Relaxed structures from a DFT study of F2 adsorbed on bare θ-TaN(0001), ending in Ta

They can include metastable forms and reference structures, such as a clean host or a free molecule. Learned potentials proposed many of the starting structures, and made any amorphous part.

A slab (F2N36Ta48), relaxed in r2SCAN+rVV10 with the first 36 atoms held:
86
Lattice="10.1499 0 0 -5.0749 8.79 0 0 0 26" pbc="T T F"
Ta 0 0 5
Ta 5.075 0 5
Ta 2.537 1.465 5
Ta 7.612 1.465 5
Ta 0 2.93 5
Ta 5.075 2.93 5
Ta -2.537 4.395 5
Ta 2.537 4.395 5
Ta 0 5.86 5
Ta 5.075 5.86 5
Ta -2.537 7.325 5
Ta 2.537 7.325 5
N 3.383 0 6.44
N 8.458 0 6.44
N 0.846 1.465 6.44
N 5.921 1.465 6.44
N -1.692 2.93 6.44
N 3.383 2.93 6.44
N 0.846 4.395 6.44
N 5.921 4.395 6.44
N -1.692 5.86 6.44
N 3.383 5.86 6.44
N -4.229 7.325 6.44
N 0.846 7.325 6.44
Ta 0 0 7.88
Ta 5.075 0 7.88
Ta 2.537 1.465 7.88
Ta 7.612 1.465 7.88
Ta 0 2.93 7.88
Ta 5.075 2.93 7.88
Ta -2.537 4.395 7.88
Ta 2.537 4.395 7.88
Ta 0 5.86 7.88
Ta 5.075 5.86 7.88
Ta -2.537 7.325 7.88
Ta 2.537 7.325 7.88
N 3.381 -0.001 9.325
N 0.844 1.467 9.325
N 5.92 1.463 9.325
N -1.691 2.93 9.325
N 3.382 2.93 9.325
N 0.845 4.395 9.329
N 5.924 4.394 9.325
N -1.691 5.859 9.329
N 3.385 5.857 9.325
N -4.228 7.323 9.325
N 0.844 7.322 9.323
N 3.382 8.788 9.325
Ta 10.148 -0.001 10.765
Ta 2.533 1.47 10.768
Ta 7.61 1.46 10.765
Ta -0.002 2.932 10.773
Ta 5.076 2.927 10.765
Ta -2.534 4.393 10.773
Ta 2.54 4.395 10.77
Ta 0.001 5.861 10.773
Ta 5.082 5.857 10.768
Ta -2.538 7.327 10.77
Ta 2.538 7.319 10.765
Ta -0.004 8.787 10.765
N 3.373 0.004 12.182
N 0.836 1.461 12.184
N 5.918 1.459 12.179
N 3.388 2.934 12.185
N 8.452 2.917 12.186
N 0.852 4.399 12.213
N 5.924 4.383 12.184
N -1.69 5.867 12.213
N 3.392 5.852 12.182
N -4.227 7.33 12.184
N 0.847 7.325 12.185
N 3.381 8.784 12.179
Ta 5.089 0.016 13.636
Ta 2.557 1.429 13.643
Ta 7.621 1.478 13.643
Ta -0.012 2.875 13.642
Ta 5.069 2.932 13.643
Ta 2.569 4.388 13.643
Ta 7.572 4.356 13.643
Ta 0.025 5.901 13.639
Ta 5.036 5.858 13.643
Ta -2.557 7.348 13.644
Ta 2.546 7.344 13.636
Ta -5.069 8.785 13.643
F 0.799 4.368 14.995
F -1.687 5.804 14.995

A slab (F2N36Ta48), relaxed in r2SCAN+rVV10 with the first 36 atoms held:
86
Lattice="10.1499 0 0 -5.0749 8.79 0 0 0 26" pbc="T T F"
Ta 0 0 5
Ta 5.075 0 5
Ta 2.537 1.465 5
Ta 7.612 1.465 5
Ta 0 2.93 5
Ta 5.075 2.93 5
Ta -2.537 4.395 5
Ta 2.537 4.395 5
Ta 0 5.86 5
Ta 5.075 5.86 5
Ta -2.537 7.325 5
Ta 2.537 7.325 5
N 3.383 0 6.44
N 8.458 0 6.44
N 0.846 1.465 6.44
N 5.921 1.465 6.44
N -1.692 2.93 6.44
N 3.383 2.93 6.44
N 0.846 4.395 6.44
N 5.921 4.395 6.44
N -1.692 5.86 6.44
N 3.383 5.86 6.44
N -4.229 7.325 6.44
N 0.846 7.325 6.44
Ta 0 0 7.88
Ta 5.075 0 7.88
Ta 2.537 1.465 7.88
Ta 7.612 1.465 7.88
Ta 0 2.93 7.88
Ta 5.075 2.93 7.88
Ta -2.537 4.395 7.88
Ta 2.537 4.395 7.88
Ta 0 5.86 7.88
Ta 5.075 5.86 7.88
Ta -2.537 7.325 7.88
Ta 2.537 7.325 7.88
N 3.381 0.003 9.334
N 8.461 0 9.321
N 0.85 1.464 9.327
N 5.919 1.462 9.323
N 3.381 2.925 9.327
N 8.458 2.928 9.322
N 0.844 4.396 9.32
N 5.918 4.391 9.321
N -1.694 5.862 9.322
N 3.384 5.858 9.321
N -4.227 7.324 9.323
N 0.844 7.327 9.322
Ta 0.009 0 10.771
Ta 5.072 0.001 10.778
Ta 2.538 1.464 10.797
Ta 7.616 1.463 10.764
Ta 0.002 2.931 10.765
Ta 5.07 2.922 10.77
Ta 2.535 4.394 10.764
Ta 7.608 4.393 10.758
Ta -0.004 5.867 10.762
Ta 5.075 5.855 10.763
Ta -2.538 7.328 10.778
Ta 2.541 7.326 10.758
N 3.382 0 12.235
N 0.843 1.474 12.19
N 5.93 1.454 12.185
N -1.689 2.929 12.169
N 3.376 2.937 12.188
N 0.834 4.41 12.168
N 5.915 4.381 12.174
N -1.707 5.854 12.172
N 3.38 5.856 12.168
N 0.857 7.333 12.173
N 5.923 7.311 12.185
N 3.398 8.786 12.173
Ta 7.621 1.452 13.638
Ta 5.097 2.945 13.637
Ta -0.043 2.953 13.636
Ta 2.531 4.438 13.629
Ta 7.601 4.388 13.623
Ta 0.013 5.833 13.623
Ta 5.078 5.85 13.636
Ta 2.549 7.326 13.623
Ta 5.043 8.773 13.639
Ta -2.54 7.263 13.657
Ta 0.055 8.759 13.657
Ta 2.468 1.587 13.832
F -1.376 8.232 15.1
F 2.402 1.619 15.71

A slab (F2N36Ta48), relaxed in rev-vdW-DF2 with the first 36 atoms held:
86
Lattice="10.1844 0 0 -5.0922 8.8199 0 0 0 26.0884" pbc="T T F"
Ta 0 0 5.017
Ta 5.092 0 5.017
Ta 2.546 1.47 5.017
Ta 7.638 1.47 5.017
Ta 0 2.94 5.017
Ta 5.092 2.94 5.017
Ta -2.546 4.41 5.017
Ta 2.546 4.41 5.017
Ta 0 5.88 5.017
Ta 5.092 5.88 5.017
Ta -2.546 7.35 5.017
Ta 2.546 7.35 5.017
N 3.394 0 6.462
N 8.487 0 6.462
N 0.849 1.47 6.462
N 5.941 1.47 6.462
N -1.698 2.94 6.462
N 3.395 2.94 6.462
N 0.849 4.41 6.462
N 5.941 4.41 6.462
N -1.698 5.88 6.462
N 3.394 5.88 6.462
N -4.243 7.35 6.462
N 0.849 7.35 6.462
Ta 0 0 7.907
Ta 5.092 0 7.907
Ta 2.546 1.47 7.907
Ta 7.638 1.47 7.907
Ta 0 2.94 7.907
Ta 5.092 2.94 7.907
Ta -2.546 4.41 7.907
Ta 2.546 4.41 7.907
Ta 0 5.88 7.907
Ta 5.092 5.88 7.907
Ta -2.546 7.35 7.907
Ta 2.546 7.35 7.907
N 3.393 0 9.356
N 0.847 1.472 9.357
N 5.94 1.468 9.357
N -1.697 2.941 9.356
N 3.394 2.941 9.356
N 0.848 4.41 9.36
N 5.944 4.409 9.357
N -1.696 5.879 9.36
N 3.396 5.878 9.356
N -4.242 7.349 9.356
N 0.847 7.347 9.355
N 3.394 8.818 9.357
Ta 10.182 0 10.801
Ta 2.541 1.475 10.805
Ta 7.636 1.465 10.802
Ta -0.002 2.943 10.808
Ta 5.094 2.937 10.802
Ta -2.542 4.409 10.809
Ta 2.548 4.41 10.805
Ta 0.001 5.881 10.808
Ta 5.1 5.878 10.805
Ta 2.547 7.344 10.802
Ta -2.546 7.352 10.806
Ta -0.004 8.817 10.802
N 3.385 0.003 12.224
N 0.839 1.466 12.225
N 5.938 1.465 12.221
N 3.399 2.944 12.226
N 8.481 2.929 12.229
N 5.944 4.399 12.225
N 3.403 5.872 12.224
N 0.85 7.349 12.228
N -4.241 7.355 12.226
N 3.393 8.815 12.221
N 0.854 4.414 12.253
N -1.695 5.886 12.254
Ta 5.107 0.015 13.679
Ta 2.566 1.435 13.686
Ta 7.647 1.484 13.686
Ta -0.011 2.884 13.685
Ta 5.088 2.943 13.686
Ta 2.58 4.404 13.685
Ta 7.597 4.371 13.685
Ta 0.024 5.92 13.683
Ta 5.053 5.879 13.686
Ta -2.566 7.375 13.685
Ta 2.553 7.37 13.678
Ta -5.086 8.817 13.686
F 0.814 4.381 15.059
F -1.7 5.834 15.059

A slab (F2N36Ta48), relaxed in vdW-DF2 with the first 36 atoms held:
86
Lattice="10.427 0 0 -5.2135 9.03 0 0 0 26.7098" pbc="T T F"
Ta 0 0 5.136
Ta 5.214 0 5.136
Ta 2.606 1.505 5.136
Ta 7.82 1.505 5.136
Ta 0 3.01 5.136
Ta 5.214 3.01 5.136
Ta -2.606 4.515 5.136
Ta 2.606 4.515 5.136
Ta 0 6.02 5.136
Ta 5.213 6.02 5.136
Ta -2.606 7.525 5.136
Ta 2.606 7.525 5.136
N 3.475 0 6.616
N 8.689 0 6.616
N 0.869 1.505 6.616
N 6.083 1.505 6.616
N -1.738 3.01 6.616
N 3.475 3.01 6.616
N 0.869 4.515 6.616
N 6.083 4.515 6.616
N -1.738 6.02 6.616
N 3.475 6.02 6.616
N -4.345 7.525 6.616
N 0.869 7.525 6.616
Ta 0 0 8.095
Ta 5.214 0 8.095
Ta 2.606 1.505 8.095
Ta 7.82 1.505 8.095
Ta 0 3.01 8.095
Ta 5.214 3.01 8.095
Ta -2.606 4.515 8.095
Ta 2.606 4.515 8.095
Ta 0 6.02 8.095
Ta 5.213 6.02 8.095
Ta -2.606 7.525 8.095
Ta 2.606 7.525 8.095
N 3.473 0 9.579
N 0.867 1.507 9.579
N 6.081 1.502 9.579
N -1.737 3.01 9.579
N 3.474 3.01 9.579
N 0.868 4.515 9.583
N 6.086 4.514 9.579
N -1.737 6.019 9.584
N 3.477 6.017 9.579
N -4.343 7.524 9.579
N 0.867 7.521 9.578
N 3.474 9.027 9.579
Ta 10.423 0 11.059
Ta 2.6 1.512 11.063
Ta 7.817 1.498 11.059
Ta -0.003 3.014 11.068
Ta 5.216 3.006 11.06
Ta -2.601 4.514 11.068
Ta 2.61 4.516 11.064
Ta 0.001 6.02 11.069
Ta 5.223 6.017 11.063
Ta -2.607 7.527 11.065
Ta 2.608 7.518 11.06
Ta -0.006 9.027 11.06
N 3.46 0.006 12.507
N 0.853 1.503 12.509
N 6.078 1.496 12.504
N 3.482 3.017 12.51
N 8.681 2.995 12.514
N 0.877 4.522 12.543
N 6.091 4.499 12.509
N -1.734 6.03 12.543
N 3.49 6.008 12.507
N -4.34 7.533 12.51
N 0.867 7.52 12.514
N 3.471 9.021 12.504
Ta 5.23 0.018 14.011
Ta 2.631 1.463 14.018
Ta 7.83 1.52 14.017
Ta -0.015 2.939 14.02
Ta 5.208 3.012 14.018
Ta 2.652 4.507 14.018
Ta 7.768 4.465 14.02
Ta 5.166 6.019 14.018
Ta 0.031 6.072 14.016
Ta 2.616 7.548 14.011
Ta -2.634 7.56 14.019
Ta -5.207 9.026 14.018
F 0.828 4.482 15.414
F -1.741 5.967 15.415

A slab (F2N36Ta48), relaxed in RPBE with the first 36 atoms held:
86
Lattice="10.2676 0 0 -5.1338 8.892 0 0 0 26.3016" pbc="T T F"
Ta 0 0 5.058
Ta 5.134 0 5.058
Ta 2.566 1.482 5.058
Ta 7.7 1.482 5.058
Ta 0 2.964 5.058
Ta 5.134 2.964 5.058
Ta -2.566 4.446 5.058
Ta 2.566 4.446 5.058
Ta 0 5.928 5.058
Ta 5.134 5.928 5.058
Ta -2.566 7.41 5.058
Ta 2.566 7.41 5.058
N 3.422 0 6.515
N 8.556 0 6.515
N 0.856 1.482 6.515
N 5.99 1.482 6.515
N -1.712 2.964 6.515
N 3.422 2.964 6.515
N 0.856 4.446 6.515
N 5.99 4.446 6.515
N -1.712 5.928 6.515
N 3.422 5.928 6.515
N -4.278 7.41 6.515
N 0.856 7.41 6.515
Ta 0 0 7.971
Ta 5.134 0 7.971
Ta 2.566 1.482 7.971
Ta 7.7 1.482 7.971
Ta 0 2.964 7.971
Ta 5.134 2.964 7.971
Ta -2.566 4.446 7.971
Ta 2.566 4.446 7.971
Ta 0 5.928 7.971
Ta 5.134 5.928 7.971
Ta -2.566 7.41 7.971
Ta 2.566 7.41 7.971
N 3.42 -0.001 9.433
N 0.854 1.484 9.433
N 5.988 1.48 9.433
N -1.711 2.965 9.433
N 3.421 2.964 9.433
N 0.854 4.446 9.437
N 5.993 4.445 9.433
N -1.71 5.927 9.437
N 3.423 5.925 9.433
N -4.277 7.408 9.433
N 0.854 7.406 9.432
N 3.421 8.89 9.433
Ta 10.265 -0.001 10.889
Ta 2.562 1.487 10.893
Ta 7.698 1.477 10.889
Ta -0.003 2.967 10.898
Ta 5.136 2.961 10.889
Ta -2.562 4.445 10.899
Ta 2.569 4.446 10.895
Ta 0.001 5.928 10.899
Ta 5.142 5.925 10.893
Ta -2.567 7.412 10.895
Ta 2.568 7.404 10.89
Ta -0.005 8.889 10.89
N 3.41 0.004 12.322
N 0.844 1.479 12.324
N 5.987 1.476 12.319
N 3.428 2.969 12.324
N 8.549 2.951 12.328
N 5.995 4.433 12.324
N 3.433 5.918 12.322
N -4.275 7.416 12.324
N 0.856 7.409 12.327
N 3.42 8.885 12.319
N 0.861 4.451 12.355
N -1.708 5.935 12.356
Ta 5.149 0.016 13.789
Ta 2.588 1.446 13.796
Ta 7.709 1.495 13.795
Ta -0.013 2.904 13.798
Ta 5.13 2.966 13.794
Ta 2.605 4.439 13.796
Ta 7.657 4.404 13.799
Ta 5.093 5.928 13.796
Ta 0.026 5.971 13.798
Ta -2.59 7.439 13.797
Ta 2.575 7.43 13.789
Ta -5.129 8.889 13.794
F 0.816 4.414 15.204
F -1.714 5.876 15.205
